Relaxed structures from a DFT study of an O vacancy holding one H in amorphous InGaZnO4 of low density (4.75 g/cm³)

They can include metastable forms and reference structures, such as a clean host or a free molecule. Learned potentials proposed many of the starting structures, and made any amorphous part.

A periodic cell (Ga24HIn24O95Zn24, charge -1), relaxed in HSE06:
168
Lattice="13.7357 0 0 0 13.7357 0 0 0 13.7357" pbc="T T T"
Ga 9.755 1.885 0.05
O 13.112 3.236 0.081
O 4.639 4.987 0.056
Ga 9.332 5.057 0.115
O 9.212 9.6 0.13
O 7.949 1.279 0.169
Ga 13.154 11.687 0.176
O 6.607 7.44 0.277
O 9.13 12.45 0.262
Ga 6.274 5.664 0.532
Zn 2.696 9.385 0.452
O 10.227 3.541 0.749
Zn 5.136 8.432 0.751
O 6.441 11.904 0.792
O 11.987 12.901 0.874
In 1.377 3.327 1.035
Zn 8.312 8.076 0.983
O 1.039 11.565 0.995
In 4.271 1.882 1.116
O 1.863 5.456 1.125
O 9.18 6.386 1.373
O 0.989 8.873 1.351
O 4.027 13.524 1.436
O 0.622 0.925 1.546
Ga 12.013 3.834 1.492
In 8.362 10.972 1.509
Zn 2.046 13.24 1.508
In 0.093 6.342 1.691
O 11.754 5.637 1.77
O 9.909 1.042 1.935
O 4.147 9.54 1.879
Zn 7.917 0.92 2.167
Ga 10.762 13.219 2.248
O 2.812 2.729 2.377
O 6.39 5.431 2.373
O 0.075 4.134 2.454
O 7.799 9.27 2.513
Zn 5.526 12.368 2.552
Ga 10.296 6.09 2.816
In 0.906 10.458 2.846
O 5.353 2.678 2.872
O 8.159 2.758 2.859
O 9.809 11.763 2.859
O 11.64 2.861 3.042
Ga 6.763 3.824 3.172
O 6.681 13.734 3.21
Zn 3.752 3.996 3.301
Zn 0.094 0.174 3.361
O 1.503 12.545 3.439
Ga 9.862 2.801 3.511
O 13.677 7.074 3.543
O 12.724 10.161 3.553
Ga 4.084 9.629 3.692
O 11.993 13.179 3.661
O 10.477 7.605 3.796
Zn 12.279 8.345 3.896
O 9.706 4.727 3.968
Zn 8.717 8.629 4.044
O 4.644 11.39 3.959
In 5.931 6.575 4.096
Zn 5.563 1.111 4.239
In 13.305 3.294 4.226
O 4.139 5.471 4.252
O 2.304 9.936 4.32
In 11.13 11.167 4.354
O 4.674 8.152 4.601
O 7.829 6.991 4.737
O 3.796 0.524 4.932
O 6.741 4.556 4.926
In 3.014 12.332 4.884
O 13.592 1.387 4.963
O 10.018 1.68 4.967
Zn 11.569 0.53 5.196
Ga 0.047 6.577 5.321
Ga 8.578 5.325 5.368
Zn 3.395 6.751 5.431
O 9.826 9.704 5.352
O 13.62 4.744 5.583
O 1.628 7.354 5.828
O 12.487 7.777 5.862
O 5.673 1.924 6.06
O 11.137 12.051 6.19
In 10.513 7.849 6.289
Zn 1.922 9.658 6.261
Ga 3.825 1.471 6.493
Ga 6.594 3.435 6.481
O 8.422 3.671 6.53
O 9.569 6.11 6.725
O 2.525 11.496 6.679
Zn 0.348 0.907 6.827
In 9.843 2.26 6.927
Zn 10.024 10.721 7.135
O 11.52 0.852 7.159
O 2.392 0.56 7.394
Zn 13.257 4.15 7.431
O 3.675 6.257 7.358
O 3.384 2.918 7.481
O 11.34 3.626 7.624
O 13.62 12.882 7.627
Ga 11.796 12.851 7.8
In 1.855 7.026 7.929
O 10.14 9.027 8.006
O 1.61 9.066 8.017
O 6.094 4.155 8.074
O 0.122 5.85 8.127
O 0.102 2.367 8.176
In 1.786 12.448 8.385
In 4.038 4.623 8.492
In 9.845 5.024 8.538
O 10.418 11.894 8.684
O 9.578 1.656 8.931
In 2.078 2.13 9
In 11.818 2.025 9.054
O 11.162 6.5 9.335
O 2.202 4.207 9.532
Ga 12.953 6.391 9.607
In 11.023 8.531 9.717
Ga 6.586 3.92 9.869
O 13.07 8.251 9.89
O 11.853 13.712 9.863
O 1.571 0.265 10.012
O 2.018 7.167 10.044
O 1.74 11.167 10.022
In 1.197 9.14 10.076
O 6.79 2.057 10.294
Ga 10.319 12.666 10.318
O 4.918 4.456 10.419
Ga 8.594 1.558 10.452
H 7.62 4.776 10.608
Zn 13.537 0.031 10.749
O 11.723 3.171 10.697
Ga 1.654 5.507 10.709
O 3.537 1.905 10.795
Zn 10.067 4.125 11.004
O 13.565 5.383 11.057
O 8.842 13.534 11.07
Zn 5.3 1.138 11.223
O 10.802 8.466 11.729
O 10.72 11.49 11.714
Zn 13.147 3.573 11.833
Ga 2.213 1.151 11.899
O 0.394 1.685 11.889
O 9.003 2.65 11.928
In 1.813 11.582 12.047
O 5.794 13.181 11.978
In 4.012 3.676 12.096
O 2.481 5.079 12.243
O 0.949 9.607 12.172
O 10.279 5.492 12.372
O 13.646 12.689 12.431
Zn 11.568 6.817 12.545
O 2.731 13.341 12.714
Ga 10.599 9.941 12.77
O 11.141 1.041 12.937
Zn 7.217 2.842 12.893
In 7.583 13.159 12.925
O 5.375 2.27 13.034
O 3.472 10.717 12.992
Zn 10.697 12.92 13.028
O 2.682 2.401 13.375
In 4.568 12.34 13.444
O 3.561 7.765 13.547
Ga 13.7 8.875 13.526
In 13.099 1.001 13.633
O 7.575 4.599 13.556
O 13.101 7.175 13.58
Ga 3.104 6.066 13.677
O 12.265 10.095 13.703

A periodic cell (Ga24HIn24O95Zn24, charge +1), relaxed in r2SCAN:
168
Lattice="13.7357 0 0 0 13.7357 0 0 0 13.7357" pbc="T T T"
O 8.077 1.411 0.043
O 4.726 4.915 0.015
O 12.287 10.085 0.024
O 13.124 3.24 0.075
Ga 9.37 5.074 0.135
O 6.658 7.471 0.25
O 9.225 9.639 0.183
Ga 13.146 11.701 0.19
Ga 9.867 1.81 0.385
O 9.126 12.546 0.359
Ga 6.322 5.695 0.469
Zn 2.765 9.352 0.508
O 10.264 3.561 0.753
O 6.446 11.921 0.83
Zn 5.24 8.469 0.866
O 11.974 12.922 0.892
In 1.387 3.3 1.044
Zn 8.348 8.093 1
O 1.045 11.567 0.981
In 4.253 1.831 1.101
O 1.972 5.411 1.178
O 9.187 6.391 1.396
O 1.05 8.853 1.389
Ga 12.073 3.893 1.489
Zn 2.037 13.233 1.532
O 4.003 13.478 1.458
O 0.626 0.936 1.56
In 8.331 10.991 1.552
O 11.794 5.703 1.71
In 0.214 6.37 1.716
O 4.225 9.634 1.906
O 9.89 0.979 2.075
Zn 7.902 0.928 2.239
O 6.425 5.441 2.306
Ga 10.773 13.134 2.3
O 2.814 2.685 2.403
O 0.098 4.17 2.46
O 7.753 9.257 2.525
Zn 5.49 12.334 2.575
O 5.378 2.671 2.803
O 8.207 2.797 2.769
Ga 10.36 6.13 2.804
In 0.927 10.468 2.86
O 9.801 11.71 2.916
O 11.664 2.847 2.988
Ga 6.772 3.828 3.096
O 6.63 0.009 3.181
Zn 3.738 3.999 3.269
Zn 0.098 0.175 3.37
O 1.499 12.547 3.442
Ga 9.896 2.846 3.504
O 12.735 10.154 3.543
O 13.69 7.041 3.579
Ga 4.097 9.653 3.733
O 12.018 13.133 3.691
O 10.507 7.633 3.813
Zn 12.333 8.343 3.904
O 9.776 4.744 3.952
In 5.936 6.607 4.011
Zn 8.729 8.664 4.037
O 4.649 11.413 4.022
Zn 5.495 1.128 4.191
In 13.321 3.277 4.216
O 4.189 5.433 4.253
O 2.312 9.934 4.357
In 11.147 11.121 4.41
O 4.659 8.136 4.591
O 7.84 7.01 4.653
O 3.75 0.572 4.92
O 10.026 1.654 4.9
O 6.807 4.542 4.86
In 2.998 12.361 4.914
O 13.572 1.372 4.982
Zn 11.6 0.516 5.194
Ga 8.58 5.37 5.271
Ga 0.041 6.538 5.361
Zn 3.426 6.715 5.433
O 9.807 9.697 5.395
O 13.499 4.715 5.615
O 1.652 7.258 5.836
O 12.523 7.794 5.884
O 5.665 1.944 5.989
O 11.113 12.026 6.236
In 10.538 7.852 6.264
Zn 1.923 9.672 6.276
Ga 6.621 3.424 6.389
Ga 3.805 1.51 6.49
O 8.46 3.714 6.562
O 9.526 6.138 6.67
O 2.505 11.514 6.705
In 9.835 2.196 6.848
Zn 0.286 0.947 6.874
O 11.526 0.864 7.158
Zn 10.041 10.667 7.203
O 2.325 0.63 7.375
O 3.736 6.282 7.382
O 3.458 2.94 7.54
Zn 13.115 4.152 7.454
O 11.186 3.636 7.721
O 13.589 12.921 7.687
Ga 11.77 12.848 7.81
In 1.861 6.99 7.933
O 6.18 4.086 8.043
O 10.141 8.947 8.045
O 1.579 9.041 7.994
O 0.078 5.832 8.104
O 0.018 2.413 8.247
In 9.482 4.948 8.376
In 1.775 12.484 8.394
In 4.128 4.669 8.529
O 10.421 11.875 8.727
O 9.441 1.568 8.801
In 2.052 2.184 8.992
In 11.711 2.045 9.123
O 11.118 6.301 9.543
O 2.308 4.251 9.579
Ga 12.974 6.365 9.617
O 6.395 1.41 9.722
Ga 6.432 3.285 9.68
In 10.943 8.417 9.79
O 11.79 0.03 9.924
O 13.005 8.212 9.856
O 1.552 0.29 10.02
Ga 8.21 1.168 10.026
In 1.123 9.159 10.041
O 1.661 11.189 10.019
O 1.934 7.168 10.053
O 5.16 4.302 10.449
Ga 10.322 12.64 10.362
Zn 13.518 0.015 10.718
Zn 10.501 4.807 10.736
O 3.5 1.908 10.776
O 11.52 3.206 10.79
H 8.621 3.618 10.805
Ga 1.656 5.509 10.755
O 7.912 2.958 10.97
O 13.565 5.294 11.045
O 8.784 13.503 11.054
Zn 5.111 0.902 11.187
Zn 13.086 3.525 11.826
O 10.819 8.455 11.816
O 10.71 11.514 11.784
Ga 2.164 1.138 11.873
O 0.341 1.704 11.853
O 5.798 13.08 12.004
In 4.023 3.628 12.076
O 0.908 9.621 12.141
In 1.798 11.573 12.056
O 2.563 5.107 12.248
O 10.337 5.602 12.44
O 13.619 12.736 12.45
Zn 11.637 6.89 12.732
O 2.765 13.335 12.662
Ga 10.621 9.951 12.828
O 11.087 1.095 12.977
O 5.364 2.132 12.976
Zn 7.106 2.886 12.988
O 3.442 10.664 13.001
In 7.569 13.197 12.981
Zn 10.68 12.955 13.059
O 2.67 2.377 13.359
O 7.634 4.629 13.45
In 4.556 12.268 13.483
In 13.1 0.998 13.631
O 13.258 7.165 13.577
Ga 0.028 8.902 13.556
Ga 3.198 6.031 13.719
O 3.668 7.731 13.688

A periodic cell (Ga24HIn24O95Zn24, charge +1), relaxed in HSE06:
168
Lattice="13.7357 0 0 0 13.7357 0 0 0 13.7357" pbc="T T T"
O 8.1 1.404 0.016
O 4.714 4.934 0.013
O 13.135 3.236 0.09
Ga 9.366 5.064 0.134
O 6.653 7.456 0.248
O 9.235 9.646 0.158
Ga 13.179 11.702 0.191
O 9.129 12.534 0.339
Ga 9.871 1.805 0.4
Ga 6.319 5.685 0.473
Zn 2.755 9.364 0.52
O 10.267 3.557 0.756
Zn 5.214 8.461 0.809
O 6.456 11.924 0.832
O 11.992 12.909 0.89
In 1.397 3.334 1.033
Zn 8.344 8.098 0.977
O 1.044 11.566 1.037
In 4.243 1.834 1.094
O 1.923 5.439 1.115
O 9.195 6.394 1.379
O 1.033 8.873 1.386
O 4.002 13.489 1.439
Ga 12.075 3.89 1.492
In 8.353 10.985 1.531
O 0.626 0.914 1.582
Zn 2.043 13.218 1.589
O 11.794 5.692 1.729
In 0.188 6.383 1.705
O 4.217 9.591 1.914
O 9.9 0.951 2.071
Zn 7.944 0.903 2.315
O 6.408 5.426 2.314
Ga 10.797 13.119 2.296
O 2.826 2.715 2.373
O 0.107 4.162 2.459
O 7.779 9.27 2.506
Zn 5.513 12.323 2.579
O 5.386 2.654 2.809
O 8.22 2.794 2.774
Ga 10.352 6.141 2.796
In 0.915 10.459 2.89
O 9.818 11.7 2.901
O 11.654 2.87 3.002
Ga 6.778 3.815 3.097
O 6.645 13.725 3.219
Zn 3.773 3.979 3.288
Zn 0.101 0.158 3.395
Ga 9.894 2.89 3.529
O 1.509 12.536 3.487
O 13.682 7.042 3.567
O 12.734 10.154 3.584
Ga 4.088 9.634 3.733
O 12.012 13.132 3.705
O 10.49 7.638 3.801
Zn 12.319 8.336 3.915
O 9.757 4.77 3.955
In 5.924 6.589 4.018
Zn 8.71 8.662 4.041
O 4.641 11.396 4.014
Zn 5.507 1.116 4.216
In 13.325 3.28 4.205
O 4.204 5.411 4.288
O 2.309 9.923 4.37
In 11.132 11.117 4.414
O 4.66 8.121 4.587
O 7.811 7.008 4.663
O 3.762 0.561 4.945
O 10.014 1.686 4.911
O 6.819 4.522 4.86
In 3.024 12.357 4.926
O 13.565 1.389 4.979
Zn 11.593 0.556 5.175
Ga 8.567 5.383 5.281
Ga 0.028 6.52 5.342
O 9.799 9.687 5.4
Zn 3.435 6.705 5.458
O 13.468 4.704 5.604
O 1.641 7.187 5.839
O 12.496 7.755 5.877
O 5.676 1.936 6.013
O 11.101 12 6.237
In 10.526 7.856 6.271
Zn 1.941 9.718 6.304
Ga 6.625 3.421 6.395
Ga 3.815 1.505 6.507
O 8.459 3.716 6.571
O 9.508 6.151 6.679
O 2.532 11.545 6.724
Zn 0.279 0.954 6.879
In 9.829 2.201 6.858
O 11.518 0.859 7.148
Zn 10.015 10.667 7.214
O 2.327 0.641 7.385
O 3.733 6.294 7.416
O 3.462 2.939 7.543
Zn 13.102 4.159 7.454
O 11.172 3.627 7.728
O 13.587 12.915 7.671
Ga 11.768 12.843 7.781
In 1.845 6.984 7.925
O 6.169 4.081 8.041
O 1.571 9.027 7.988
O 0.076 5.826 8.124
O 10.145 8.944 8.05
O 0.012 2.416 8.245
In 9.466 4.951 8.377
In 1.766 12.508 8.399
In 4.123 4.668 8.525
O 10.43 11.891 8.722
O 9.427 1.545 8.784
In 2.046 2.192 8.984
In 11.709 2.044 9.116
O 2.303 4.248 9.555
O 11.137 6.305 9.562
Ga 12.989 6.371 9.638
O 6.381 1.4 9.713
Ga 6.408 3.272 9.67
In 10.953 8.405 9.778
O 11.793 0.051 9.931
O 13.008 8.222 9.86
O 1.535 0.309 10.004
Ga 8.194 1.158 10.003
O 1.914 7.167 10.04
In 1.127 9.158 10.034
O 1.683 11.183 9.999
Ga 10.328 12.661 10.349
O 5.145 4.291 10.44
Zn 13.513 0.02 10.746
H 8.588 3.622 10.737
Zn 10.511 4.806 10.74
Ga 1.664 5.502 10.735
O 3.492 1.918 10.777
O 11.535 3.203 10.774
O 7.896 2.961 10.931
O 8.781 13.507 11.035
O 13.584 5.289 11.05
Zn 5.092 0.884 11.177
Zn 13.083 3.517 11.833
O 10.799 8.486 11.789
O 10.72 11.544 11.774
Ga 2.166 1.142 11.87
O 0.346 1.69 11.882
In 1.836 11.571 12.025
O 5.82 13.088 12.015
In 4.032 3.625 12.078
O 0.926 9.629 12.136
O 2.592 5.108 12.213
O 10.332 5.597 12.446
O 13.675 12.726 12.462
O 2.823 13.33 12.579
Zn 11.588 6.933 12.733
Ga 10.625 9.98 12.804
O 11.117 1.102 13.015
O 5.356 2.146 12.988
Zn 7.117 2.87 12.98
O 3.449 10.688 13.023
In 7.586 13.202 12.974
Zn 10.696 12.966 13.069
O 2.665 2.381 13.359
O 7.63 4.614 13.469
Ga 0.028 8.915 13.545
In 4.571 12.283 13.477
O 13.208 7.199 13.595
O 3.638 7.745 13.645
In 13.122 1.001 13.659
Ga 3.187 6.043 13.685
O 12.296 10.106 13.726

A periodic cell (Ga24HIn24O95Zn24, charge +1), relaxed in r2SCAN:
168
Lattice="13.7357 0 0 0 13.7357 0 0 0 13.7357" pbc="T T T"
Ga 3.182 6.053 0.015
O 3.665 7.747 0.001
O 13.103 3.221 0.07
Ga 9.407 5.044 0.147
O 9.268 9.613 0.121
O 12.342 10.02 0.17
Ga 13.188 11.639 0.206
Ga 9.86 1.769 0.349
O 6.661 7.463 0.259
O 9.154 12.563 0.328
Ga 6.333 5.69 0.432
Zn 2.79 9.388 0.552
O 6.449 11.978 0.815
O 10.215 3.506 0.862
Zn 8.384 8.086 0.928
Zn 5.257 8.469 0.898
O 12.013 12.873 0.892
In 1.381 3.273 1.023
O 1.088 11.565 1.01
In 4.209 1.829 1.165
O 2.134 5.34 1.336
O 9.155 6.361 1.387
O 1.095 8.868 1.426
Ga 12.059 3.868 1.488
In 8.352 10.98 1.461
O 4.011 13.469 1.468
O 0.643 0.927 1.574
Zn 2.053 13.209 1.57
O 11.819 5.686 1.688
In 0.32 6.298 1.756
O 9.841 0.924 2.039
O 4.25 9.629 1.954
Ga 10.786 13.097 2.246
O 6.363 5.358 2.274
O 2.764 2.673 2.447
O 0.096 4.143 2.441
O 7.733 9.27 2.43
Zn 5.486 12.311 2.577
Ga 10.386 6.152 2.747
Zn 8.077 0.755 2.766
O 8.173 2.728 2.82
O 5.328 2.633 2.871
In 0.93 10.463 2.885
O 9.759 11.729 2.89
O 11.666 2.83 3.013
Ga 6.729 3.772 3.122
Zn 3.635 4.06 3.257
Zn 0.085 0.143 3.364
O 6.604 13.665 3.383
Ga 9.892 2.9 3.486
O 1.499 12.541 3.482
O 0.009 7.018 3.576
O 12.736 10.146 3.558
O 11.996 13.132 3.669
O 10.518 7.641 3.763
Ga 4.068 9.65 3.78
O 9.762 4.769 3.906
In 5.851 6.622 3.912
Zn 12.374 8.319 3.872
Zn 8.712 8.713 3.951
O 4.62 11.416 4.042
In 13.354 3.243 4.201
Zn 5.432 1.133 4.26
O 4.182 5.407 4.326
O 2.287 9.929 4.413
In 11.113 11.103 4.372
O 7.77 7.052 4.474
O 4.622 8.12 4.628
O 9.948 1.629 4.854
O 6.847 4.519 4.879
O 3.704 0.587 4.981
O 13.552 1.346 4.979
In 2.987 12.356 4.966
Ga 8.508 5.466 5.113
Zn 11.573 0.515 5.161
Ga 0.071 6.494 5.345
O 9.772 9.698 5.293
O 13.542 4.666 5.614
Zn 3.458 6.677 5.576
O 12.534 7.722 5.828
O 1.652 7.206 5.898
O 5.623 1.99 6.061
In 10.553 7.868 6.167
O 11.09 11.981 6.209
Zn 1.86 9.662 6.327
Ga 3.764 1.555 6.536
Ga 6.596 3.47 6.464
O 9.418 6.183 6.53
O 8.439 3.649 6.716
Zn 0.327 0.921 6.84
In 9.774 2.098 6.838
O 2.518 11.487 6.758
O 11.469 0.816 7.13
Zn 10.082 10.572 7.204
O 2.308 0.633 7.402
Zn 13.124 4.092 7.438
O 3.631 6.279 7.528
O 3.376 2.982 7.59
O 13.588 12.915 7.628
O 11.165 3.575 7.667
Ga 11.775 12.789 7.761
O 10.223 8.845 7.924
In 1.726 6.98 8.009
O 1.396 9.033 8.019
O 6.106 4.182 8.065
In 9.627 4.952 8.13
O 13.725 2.369 8.234
O 13.685 5.764 8.176
In 1.742 12.468 8.414
In 4.09 4.659 8.652
O 10.471 11.809 8.699
O 9.492 1.55 8.848
In 2.009 2.194 9.034
In 11.722 1.953 9.101
O 10.808 6.117 9.526
Ga 12.687 6.333 9.581
O 2.241 4.241 9.738
O 12.665 8.166 9.697
Ga 6.791 3.863 9.774
O 8.517 4.446 9.838
In 10.533 8.35 9.94
O 11.834 13.684 9.926
O 1.586 0.298 10.032
In 0.764 9.153 10.031
O 1.419 11.191 10.023
O 1.683 7.189 10.115
Ga 8.436 1.16 10.195
Ga 10.43 12.454 10.372
O 6.9 2.064 10.486
O 5.217 4.447 10.517
H 9.073 9.127 10.501
O 11.426 3.13 10.733
Zn 13.551 13.697 10.741
O 3.569 1.942 10.799
Ga 1.461 5.537 10.842
Zn 10.196 4.601 10.86
O 8.876 13.354 11.024
O 13.331 5.354 11.111
Zn 5.254 1.133 11.326
O 0.349 1.696 11.841
Zn 12.933 3.471 11.835
O 10.852 11.398 11.829
Ga 2.198 1.135 11.863
O 11.237 8.246 12.013
In 1.804 11.517 12.042
O 5.827 13.182 11.974
In 3.969 3.707 12.054
O 0.821 9.606 12.142
O 2.428 5.135 12.322
O 10.515 5.404 12.521
O 13.651 12.711 12.483
Zn 11.988 6.578 12.634
O 2.77 13.312 12.63
Ga 10.758 9.765 12.843
In 7.607 13.204 12.945
O 11.146 1.05 13.008
O 3.466 10.674 13.007
Zn 10.737 12.891 13.032
O 5.32 2.199 13.111
Zn 7.046 2.902 13.121
O 8.255 1.479 13.256
O 2.663 2.374 13.355
O 7.66 4.64 13.379
In 4.566 12.32 13.434
In 13.147 0.946 13.628
O 13.552 7.019 13.597
Ga 0.048 8.821 13.598
O 4.729 4.967 13.669

A periodic cell (Ga24HIn24O95Zn24, charge +1), relaxed in HSE06:
168
Lattice="13.7357 0 0 0 13.7357 0 0 0 13.7357" pbc="T T T"
O 13.112 3.215 0.082
O 9.264 9.627 0.1
O 12.344 10.042 0.134
Ga 9.395 5.033 0.154
Ga 13.214 11.644 0.206
O 6.651 7.45 0.264
O 9.151 12.553 0.306
Ga 9.868 1.756 0.362
Ga 6.322 5.683 0.452
Zn 2.777 9.404 0.556
Zn 5.222 8.466 0.831
O 6.454 11.98 0.809
O 10.217 3.499 0.853
Zn 8.374 8.096 0.907
O 12.025 12.864 0.887
In 1.391 3.304 1.022
O 1.082 11.566 1.06
In 4.198 1.831 1.163
O 2.061 5.37 1.245
O 9.162 6.37 1.372
O 1.078 8.893 1.422
In 8.369 10.982 1.445
Ga 12.057 3.859 1.487
O 4.014 13.481 1.452
O 0.644 0.912 1.589
Zn 2.058 13.2 1.607
O 11.81 5.671 1.693
In 0.28 6.303 1.742
O 9.852 0.899 2.039
O 4.234 9.588 1.957
Ga 10.809 13.087 2.244
O 6.349 5.351 2.296
O 2.779 2.701 2.429
O 0.097 4.134 2.443
O 7.758 9.288 2.416
Zn 5.512 12.312 2.579
Ga 10.379 6.16 2.738
Zn 8.104 0.751 2.808
O 8.183 2.727 2.819
O 5.341 2.621 2.892
In 0.922 10.458 2.91
O 9.781 11.718 2.873
O 11.651 2.85 3.023
Ga 6.741 3.766 3.137
Zn 3.704 3.998 3.324
Zn 0.096 0.131 3.384
O 6.63 13.649 3.414
Ga 9.887 2.928 3.507
O 1.515 12.535 3.517
O 13.729 7.008 3.563
O 12.738 10.143 3.589
O 11.999 13.128 3.674
O 10.502 7.641 3.755
Ga 4.058 9.635 3.775
O 9.745 4.79 3.903
In 5.839 6.612 3.929
Zn 12.362 8.311 3.881
Zn 8.699 8.718 3.954
O 4.617 11.4 4.028
In 13.348 3.242 4.191
Zn 5.465 1.114 4.297
O 4.216 5.372 4.378
O 2.286 9.926 4.426
In 11.106 11.098 4.372
O 7.741 7.063 4.49
O 4.612 8.104 4.619
O 9.94 1.651 4.863
O 6.883 4.496 4.893
O 3.732 0.573 5.011
O 13.55 1.359 4.973
In 3.017 12.352 4.971
Zn 11.569 0.539 5.141
Ga 8.504 5.496 5.112
Ga 0.053 6.469 5.328
O 9.774 9.692 5.295
O 13.499 4.65 5.604
Zn 3.465 6.657 5.604
O 12.509 7.684 5.816
O 1.641 7.117 5.897
O 5.645 1.979 6.092
In 10.547 7.872 6.176
O 11.081 11.973 6.197
Zn 1.877 9.72 6.356
Ga 6.612 3.465 6.484
O 9.418 6.182 6.535
Ga 3.782 1.544 6.559
Zn 0.315 0.93 6.846
In 9.783 2.094 6.847
O 8.442 3.625 6.763
O 2.549 11.526 6.774
O 11.479 0.817 7.117
Zn 10.059 10.582 7.208
O 2.306 0.648 7.407
Zn 13.113 4.099 7.443
O 3.402 2.971 7.605
O 3.632 6.293 7.562
O 13.59 12.908 7.617
O 11.153 3.568 7.684
Ga 11.778 12.788 7.729
O 10.24 8.855 7.918
In 1.713 6.974 7.995
O 1.379 9.018 8.004
O 6.103 4.199 8.065
In 9.624 4.95 8.13
O 13.719 2.373 8.239
O 13.675 5.769 8.181
In 1.739 12.494 8.417
In 4.093 4.662 8.654
O 10.476 11.836 8.685
O 9.498 1.513 8.831
In 2.007 2.203 9.024
In 11.72 1.952 9.103
O 10.814 6.112 9.518
Ga 12.694 6.338 9.594
O 2.233 4.241 9.689
O 12.66 8.169 9.721
Ga 6.793 3.87 9.764
O 8.519 4.445 9.832
In 10.514 8.332 9.925
O 11.839 13.703 9.937
O 1.579 0.319 10.019
In 0.766 9.149 10.019
O 1.454 11.18 9.999
O 1.667 7.189 10.094
Ga 8.411 1.137 10.151
O 6.893 2.055 10.442
H 9.018 9.061 10.448
Ga 10.433 12.478 10.356
O 5.22 4.439 10.514
O 11.432 3.122 10.731
O 3.565 1.959 10.813
Ga 1.467 5.527 10.803
Zn 13.553 13.711 10.765
Zn 10.21 4.601 10.854
O 8.864 13.352 11
O 13.352 5.336 11.095
Zn 5.255 1.139 11.316
Zn 12.936 3.471 11.839
O 10.846 11.422 11.809
Ga 2.205 1.145 11.868
O 0.36 1.687 11.867
O 11.184 8.273 11.993
In 1.834 11.517 12.006
O 5.839 13.193 11.979
In 3.992 3.709 12.064
O 0.834 9.618 12.131
O 2.471 5.141 12.258
O 10.488 5.406 12.524
O 13.692 12.705 12.492
O 2.801 13.309 12.578
Zn 11.91 6.632 12.673
Ga 10.749 9.798 12.823
In 7.619 13.197 12.928
O 11.169 1.052 13.036
O 3.469 10.7 13.018
Zn 10.749 12.896 13.039
O 5.316 2.208 13.125
Zn 7.055 2.876 13.164
O 8.265 1.46 13.27
O 2.662 2.383 13.366
O 7.646 4.622 13.419
In 4.574 12.337 13.425
In 13.166 0.949 13.647
O 13.484 7.059 13.614
Ga 0.049 8.844 13.589
O 4.713 4.985 13.68
Ga 3.164 6.068 13.703
O 3.63 7.765 13.681
